Relaxed structures from a DFT study of the asymmetric 38.8° grain boundary (-8 -11 10)/(16 -5 -2) (Σ95) in L12 Al3Sc

They can include metastable forms and reference structures, such as a clean host or a free molecule. Learned potentials proposed many of the starting structures, and made any amorphous part.

A form of the boundary (405 Al and 135 Sc atoms), relaxed in r2SCAN:
540
Lattice="15.2907 0 -0.0044 -3.2766 18.4383 -0.0097 -4.2579 6.5757 33.672" pbc="T T T"
Al 0 0 0
Sc 7.645 0 -0.004
Al 2.72 0.933 0.127
Al 10.382 0.936 0.087
Sc 13.116 1.869 0.203
Al 5.464 1.869 0.255
Al 0.545 2.802 0.346
Al 8.194 2.804 0.359
Sc 3.273 3.743 0.469
Al 10.931 3.739 0.455
Al 6.009 4.673 0.602
Al 13.658 4.678 0.574
Al 1.087 5.619 0.705
Sc 8.74 5.618 0.686
Al 3.815 6.561 0.835
Al 11.472 6.556 0.816
Sc -1.093 7.503 0.941
Al 6.554 7.497 0.95
Al 1.636 8.444 1.072
Al 9.285 8.434 1.063
Sc 4.368 9.384 1.187
Al 12.015 9.385 1.191
Al -0.552 10.329 1.321
Al 7.102 10.315 1.308
Al 2.18 11.27 1.444
Sc 9.832 11.253 1.429
Al 4.913 12.203 1.558
Al 12.556 12.209 1.577
Al 7.651 13.129 1.66
Sc -0.01 13.151 1.691
Al 2.723 14.088 1.813
Al 10.389 14.073 1.81
Sc 5.46 15.024 1.902
Al -2.186 15.023 1.975
Al 8.205 15.949 2.024
Al 0.528 15.953 2.087
Al 3.268 16.898 2.188
Sc 10.928 16.896 2.197
Al -1.646 17.823 2.346
Al 6.002 17.827 2.274
Sc 1.09 18.754 2.448
Al 8.753 18.769 2.404
Al 7.111 1.252 2.582
Al 14.754 1.262 2.555
Al 2.181 2.185 2.678
Sc 9.844 2.184 2.657
Al 4.936 3.117 2.788
Al 12.566 3.112 2.772
Sc -0.009 4.067 2.895
Al 7.645 4.062 2.894
Al 2.726 4.997 3.001
Al 10.382 5.008 2.968
Sc 5.452 5.945 3.128
Al 13.115 5.952 3.111
Al 0.541 6.888 3.241
Al 8.186 6.877 3.222
Sc 10.932 7.828 3.35
Al 3.279 7.832 3.358
Al -1.633 8.772 3.484
Al 5.999 8.756 3.487
Sc 1.086 9.715 3.606
Al 8.744 9.687 3.592
Al 3.824 10.644 3.718
Al 11.46 10.647 3.747
Sc 6.557 11.559 3.841
Al -1.097 11.608 3.869
Al 1.614 12.543 3.983
Al 9.296 12.5 3.987
Al 4.391 13.488 4.096
Al 7.134 14.366 4.141
Sc 11.994 13.467 4.154
Al -0.578 14.428 4.301
Al 9.826 15.308 4.33
Sc 2.193 15.328 4.363
Al 4.895 16.313 4.47
Sc 7.63 17.224 4.515
Al -2.769 16.268 4.648
Al -0.037 17.181 4.666
Al 2.765 18.152 4.793
Al 10.357 18.208 4.775
Sc -2.178 19.083 4.917
Al 5.471 19.08 4.9
Al 3.858 1.533 4.999
Al 11.448 1.571 5.052
Al 14.156 2.516 5.138
Al 9.297 3.452 5.14
Sc 6.57 2.526 5.191
Al 1.603 3.449 5.182
Al 4.384 4.383 5.292
Sc 11.998 4.436 5.261
Al -0.567 5.326 5.447
Al 7.056 5.335 5.422
Sc 2.174 6.263 5.518
Al 9.83 6.292 5.458
Al 4.913 7.208 5.671
Al 12.569 7.219 5.684
Sc 7.651 8.108 5.766
Al 0.027 8.162 5.801
Al 2.763 9.094 5.878
Al 10.394 9.07 5.923
Sc -2.156 10.011 6.025
Al 5.456 9.991 6.04
Al 8.271 10.897 6.108
Al 0.551 11.009 6.118
Sc 3.284 11.977 6.216
Al 10.943 11.885 6.331
Al 6.033 12.786 6.345
Al -1.701 12.869 6.455
Al 6.471 15.522 6.467
Sc 8.746 13.724 6.574
Al 1.082 13.85 6.589
Al 9.323 16.579 6.643
Al 3.823 14.725 6.795
Al 1.634 16.671 6.832
Al 11.416 14.68 6.939
Sc -1.133 15.65 7.095
Al -3.364 17.464 7.19
Sc 4.5 17.469 7.245
Al -0.372 18.441 7.272
Al 8.297 1.861 7.4
Al 0.444 2.028 7.43
Sc 3.276 2.827 7.365
Al 11.01 2.951 7.467
Sc 8.778 4.757 7.54
Sc 9.784 19.335 7.542
Al 13.629 3.81 7.68
Al 1.048 4.755 7.706
Al 3.792 5.61 7.698
Al 11.433 5.741 7.821
Al 2.268 19.355 7.833
Al 6.113 3.734 8.019
Sc -1.066 6.644 7.991
Al 1.692 7.55 8.044
Al 6.636 6.562 8.091
Al 9.328 7.489 8.108
Al 2.307 10.408 8.198
Sc 4.374 8.39 8.306
Al 12.026 8.485 8.268
Al 7.068 9.342 8.347
Al -0.472 9.415 8.409
Al 7.293 16.977 8.419
Sc 9.838 10.302 8.525
Al -2.646 11.11 8.532
Al 7.547 11.865 8.521
Al 4.947 11.297 8.552
Sc -0.068 12.257 8.629
Sc 6.102 14.11 8.817
Al 2.538 13.384 9.004
Al 2.534 16.216 9.176
Sc 10.025 16.215 9.208
Al 9.243 13.467 9.548
Al 9.402 3.016 9.555
Al 1.656 3.073 9.618
Sc -2.137 18.675 9.561
Al 5.622 18.828 9.645
Al 12.082 2.549 10.018
Al 12.783 5.18 9.957
Al 4.894 5.578 9.993
Al -2.562 15.894 9.963
Al 5.022 16.194 10.1
Sc 4.44 2.628 10.202
Al 1.111 10.492 10.339
Sc -3.193 13.138 10.285
Al 0.625 18.204 10.337
Al 0.512 7.739 10.388
Al 8.114 7.967 10.399
Al 0.09 5.033 10.537
Al 8.351 18.348 10.457
Sc 7.661 5.055 10.572
Al 4.465 12.915 10.677
Sc 0.17 15.32 10.684
Sc 10.965 7.363 10.809
Al 3.826 10.16 10.765
Al 11.482 10.265 10.838
Al 7.708 15.494 10.844
Al -0.555 2.221 10.878
Al 7.15 2.246 11.016
Al 3.209 7.435 11.025
Al 7.151 12.628 11.204
Al 11.024 17.847 11.31
Al -0.559 12.618 11.375
Sc 3.304 17.916 11.359
Al 10.447 4.583 11.461
Al 2.768 4.672 11.497
Al 6.563 9.824 11.543
Sc -1.109 9.769 11.625
Al 2.844 15.035 11.68
Al 10.47 15.009 11.704
Al -1.602 6.926 11.933
Al 6.033 7.077 11.934
Al -1.009 20.15 11.859
Al 9.828 12.18 11.959
Sc 6.635 20.232 11.961
Sc 2.212 12.228 12.15
Al -1.526 17.382 12.125
Al 6.09 17.477 12.229
Al 5.524 4.187 12.348
Al 9.309 9.444 12.323
Sc 13.157 4.124 12.425
Al -2.104 14.631 12.524
Al 1.671 9.341 12.588
Sc 5.538 14.649 12.595
Al 8.814 6.598 12.735
Al 1.676 19.802 12.684
Al 9.361 19.79 12.703
Sc 1.124 6.556 12.91
Al -2.713 11.796 12.896
Al 4.962 11.757 13.011
Al 1.138 16.979 12.995
Sc 8.83 16.993 13.037
Al 0.606 3.741 13.161
Al 8.24 3.784 13.169
Al 12.016 8.928 13.223
Sc 4.4 8.958 13.357
Al 0.602 14.205 13.39
Al 8.259 14.183 13.396
Sc -3.212 19.383 13.524
Al 11.496 6.165 13.62
Al 4.41 19.407 13.558
Al 3.878 6.159 13.66
Al 0.023 11.362 13.816
Sc 7.698 11.38 13.792
Al -3.732 16.568 13.87
Al 3.862 16.589 13.901
Sc 3.328 3.335 14.034
Al 10.967 3.356 14.05
Al 7.15 8.568 14.119
Al -0.53 8.539 14.169
Sc 10.979 13.759 14.25
Al 3.332 13.778 14.289
Al -0.487 18.943 14.38
Al 7.178 18.962 14.425
Al -1.05 5.725 14.526
Sc 6.619 5.75 14.504
Al 10.415 10.945 14.596
Al 2.774 10.942 14.671
Sc -1.029 16.146 14.762
Al 6.629 16.163 14.764
Al 6.057 2.927 14.884
Al -4.848 21.341 14.91
Al 2.239 8.103 15.047
Sc 9.87 8.135 14.983
Al -1.591 13.341 15.119
Al 6.072 13.351 15.125
Sc 2.229 18.548 15.237
Al 9.906 18.535 15.248
Al 9.335 5.33 15.346
Al 1.686 5.294 15.393
Sc -2.169 10.519 15.461
Al 5.523 10.514 15.501
Al 1.69 15.741 15.59
Al 9.359 15.73 15.602
Al -2.135 20.931 15.729
Sc 5.516 20.955 15.724
Al -2.704 7.712 15.843
Al 4.975 7.697 15.861
Sc 1.135 12.925 15.98
Al 8.802 12.927 15.963
Al -2.67 18.115 16.09
Al 4.968 18.138 16.084
Al 4.42 4.896 16.218
Sc 12.053 4.908 16.199
Al 0.576 10.099 16.347
Al 8.244 10.103 16.324
Al -3.212 15.305 16.465
Sc 4.42 15.321 16.454
Al 0.602 20.516 16.584
Al 8.252 20.525 16.579
Sc 0.031 7.286 16.695
Al 7.693 7.298 16.692
Al 3.873 12.497 16.823
Al 11.519 12.497 16.823
Al 0.063 17.716 16.966
Sc 7.725 17.728 16.963
Al -0.496 4.489 17.079
Al 7.155 4.498 17.073
Sc 3.337 9.693 17.204
Al 10.968 9.709 17.193
Al -0.487 14.911 17.334
Al 7.18 14.915 17.311
Al 3.337 20.118 17.44
Sc -4.297 20.106 17.459
Al 2.788 6.876 17.574
Al 10.427 6.899 17.568
Al -1.046 12.087 17.695
Sc 6.621 12.089 17.678
Al 2.781 17.317 17.797
Al 10.46 17.302 17.815
Sc 2.241 4.059 17.934
Al 9.891 4.083 17.929
Al -1.603 9.284 18.056
Al 6.066 9.273 18.068
Al 2.233 14.5 18.157
Sc 9.925 14.495 18.197
Al -1.578 19.684 18.312
Al 6.07 19.72 18.265
Al -2.149 6.479 18.41
Sc 5.527 6.466 18.421
Al 1.684 11.663 18.533
Al 9.347 11.673 18.539
Al 5.517 16.911 18.611
Al 12.604 3.673 18.748
Sc -2.114 16.879 18.675
Al 1.7 22.087 18.774
Al 1.127 8.851 18.894
Sc 8.786 8.868 18.896
Al 4.983 14.072 18.987
Al -2.658 14.069 19.062
Al 8.807 19.289 19.132
Al 0.578 6.052 19.233
Sc 1.137 19.264 19.154
Al 8.244 6.071 19.278
Al 4.424 11.236 19.369
Sc -3.223 11.255 19.408
Al 0.606 16.446 19.539
Al 8.287 16.475 19.489
Al -3.211 21.658 19.608
Sc 4.428 21.679 19.624
Al 3.894 8.425 19.757
Al 11.488 8.446 19.788
Al 7.733 13.652 19.842
Sc 0.058 13.634 19.866
Al -3.74 18.849 20.038
Al 3.878 18.855 19.998
Al 3.346 5.607 20.1
Sc 10.968 5.631 20.134
Al -0.503 10.831 20.262
Al 7.154 10.809 20.267
Sc 3.357 16.056 20.301
Al -4.26 16.086 20.435
Al -0.484 21.23 20.489
Al 7.15 21.273 20.497
Sc -1.074 8.021 20.621
Al 2.794 13.257 20.647
Al 6.618 8.035 20.663
Sc 6.632 18.458 20.748
Al 10.469 13.218 20.762
Al -1.058 18.416 20.923
Al -1.604 5.224 20.955
Al 6.08 5.212 20.973
Sc 2.218 10.365 21.063
Al 9.86 10.383 21.134
Al 6.085 15.673 21.07
Sc -5.401 20.89 21.233
Al -1.553 15.57 21.335
Al 2.232 20.827 21.31
Al 1.666 7.537 21.429
Al 9.283 7.632 21.533
Sc 5.544 12.786 21.508
Sc 1.121 4.782 21.697
Al -2.072 12.834 21.699
Al 1.724 17.937 21.724
Al 9.358 18.088 21.725
Al 8.765 4.864 21.799
Al -2.714 10.005 21.954
Al 4.913 9.979 21.977
Sc 8.865 15.245 22.033
Al 1.194 15.19 22.115
Al 4.988 20.342 22.161
Al -2.691 20.431 22.197
Sc 4.452 7.098 22.299
Al -3.268 7.167 22.348
Al 8.315 12.396 22.283
Al 0.606 12.386 22.454
Al 4.547 17.579 22.633
Al 0.606 22.768 22.642
Al 0.048 9.52 22.814
Al -3.726 14.749 22.82
Sc -3.209 17.651 22.849
Al 8.311 22.793 22.779
Al 3.93 14.854 22.893
Sc 7.587 9.694 22.974
Al 3.292 12.099 22.981
Sc 0.096 19.959 23.086
Al 7.666 19.981 23.12
Al -0.595 6.666 23.201
Al 7.131 6.81 23.321
Al 6.645 14.522 23.319
Al -0.358 17.047 23.259
Al 7.245 17.275 23.27
Sc 10.949 11.876 23.373
Sc 3.316 22.386 23.456
Al 2.734 8.82 23.557
Al -4.326 22.465 23.64
Al 10.319 9.12 23.695
Al 2.862 19.436 23.665
Al -5.027 19.835 23.701
Al 2.134 6.186 24.013
Al 6.1 21.941 24.04
Sc 9.893 6.339 24.097
Al -1.487 11.547 24.11
Al -1.646 21.998 24.103
Sc -2.269 8.799 24.45
Al 5.222 8.798 24.481
Al 5.218 11.63 24.654
Sc 1.655 10.905 24.841
Sc 7.825 12.757 25.029
Al 0.209 13.149 25.137
Al 2.809 13.717 25.106
Al 10.402 13.904 25.126
Sc -2.082 14.712 25.133
Al 0.463 8.037 25.239
Al 8.228 15.599 25.248
Al 0.689 15.672 25.31
Al -4.27 16.529 25.39
Sc 3.382 16.624 25.352
Al 5.449 14.606 25.46
Al -1.572 17.525 25.55
Al 6.064 17.464 25.614
Al 1.12 18.452 25.567
Al 1.643 21.28 25.639
Sc 8.822 18.37 25.667
Al 5.488 5.659 25.824
Al -3.677 19.273 25.837
Al 3.964 19.404 25.96
Al 6.709 20.259 25.952
Al -5.872 21.204 25.978
Sc -2.027 5.679 26.116
Sc -1.021 20.257 26.118
Al -3.254 22.063 26.191
Al 7.312 22.986 26.227
Sc 4.48 22.187 26.293
Al -0.54 23.153 26.257
Al 8.128 6.573 26.386
Sc 3.256 7.545 26.413
Al 11.12 7.55 26.468
Sc 8.889 9.364 26.563
Al -3.66 10.334 26.718
Al 6.122 8.343 26.826
Al 3.933 10.289 26.863
Al -1.567 8.435 27.015
Al 6.674 11.164 27.069
Sc -0.99 11.29 27.084
Al 1.285 9.492 27.19
Al 9.457 12.145 27.203
Al 1.723 12.228 27.313
Al -3.187 13.129 27.327
Sc 4.472 13.037 27.442
Al 7.205 14.005 27.54
Al -0.514 14.117 27.55
Al 2.3 15.023 27.618
Sc 9.912 15.003 27.633
Al -2.637 15.944 27.735
Al 4.993 15.92 27.78
Sc 0.106 16.906 27.892
Al 7.73 16.852 27.857
Al -4.812 17.795 27.974
Al 2.843 17.806 27.987
Sc 5.582 18.751 28.139
Al -2.073 18.722 28.2
Al 0.7 19.679 28.236
Al 8.324 19.688 28.211
Sc -4.242 20.578 28.397
Al 3.372 20.631 28.366
Al -1.54 21.562 28.518
Al 6.153 21.565 28.476
Al -6.4 22.498 28.52
Sc 1.186 22.488 28.467
Al -3.692 23.443 28.606
Sc 9.934 5.931 28.741
Al 3.898 23.481 28.659
Al 2.285 5.934 28.758
Al -2.601 6.806 28.883
Al 4.992 6.862 28.865
Al 7.793 7.833 28.992
Al 10.525 8.746 29.01
Sc 0.127 7.79 29.143
Al 2.862 8.701 29.188
Al -2.07 9.706 29.328
Sc 5.563 9.686 29.295
Al 8.335 10.586 29.357
Al 0.622 10.648 29.517
Sc -4.238 11.547 29.504
Al 3.365 11.526 29.562
Al -1.54 12.514 29.671
Al 6.142 12.471 29.675
Al 8.853 13.406 29.788
Sc 1.199 13.455 29.817
Al -3.703 14.367 29.911
Al 3.933 14.37 29.94
Al -0.988 15.327 30.066
Sc 6.67 15.299 30.052
Al 9.39 16.242 30.174
Al 1.757 16.258 30.171
Sc -3.176 17.186 30.308
Al 4.477 17.182 30.3
Al -0.43 18.137 30.436
Al 7.215 18.126 30.417
Al -5.358 19.062 30.547
Sc 2.304 19.069 30.529
Al -2.626 20.006 30.69
Al 5.03 20.017 30.657
Sc 7.765 20.947 30.763
Al 0.111 20.952 30.764
Al -4.81 21.902 30.886
Al 2.821 21.897 30.87
Sc -2.088 22.83 31.001
Al 5.576 22.829 30.98
Al -6.998 23.752 31.103
Al 0.645 23.762 31.076
Sc 6.666 6.26 31.21
Al -0.997 6.245 31.254
Al 9.402 7.191 31.312
Al 1.754 7.187 31.384
Sc -3.171 8.118 31.461
Al 4.488 8.116 31.47
Al -0.449 9.065 31.634
Al 7.228 9.061 31.571
Al 9.942 9.991 31.683
Sc 2.296 9.99 31.756
Al -2.633 10.941 31.848
Al 5.033 10.926 31.845
Al 0.105 11.885 31.998
Sc 7.766 11.863 31.967
Al -4.8 12.805 32.081
Al 2.843 12.811 32.1
Al 5.576 13.744 32.214
Sc -2.076 13.761 32.229
Al 0.654 14.699 32.35
Al 8.308 14.685 32.337
Al -4.259 15.629 32.466
Sc 3.388 15.63 32.471
Al -1.528 16.58 32.594
Al 6.121 16.57 32.586
Al 1.203 17.517 32.708
Sc 8.849 17.511 32.717
Al -3.716 18.458 32.842
Al 3.941 18.453 32.823
Sc -0.984 19.396 32.972
Al 6.67 19.395 32.953
Al -5.902 20.336 33.083
Al 1.747 20.341 33.056
Al -3.174 21.275 33.203
Sc 4.483 21.271 33.189
Al -0.438 22.21 33.299
Al 7.211 22.212 33.312
Al 2.293 23.145 33.403
Sc -5.36 23.145 33.455
Al 5.036 24.081 33.531
Al -2.626 24.078 33.571
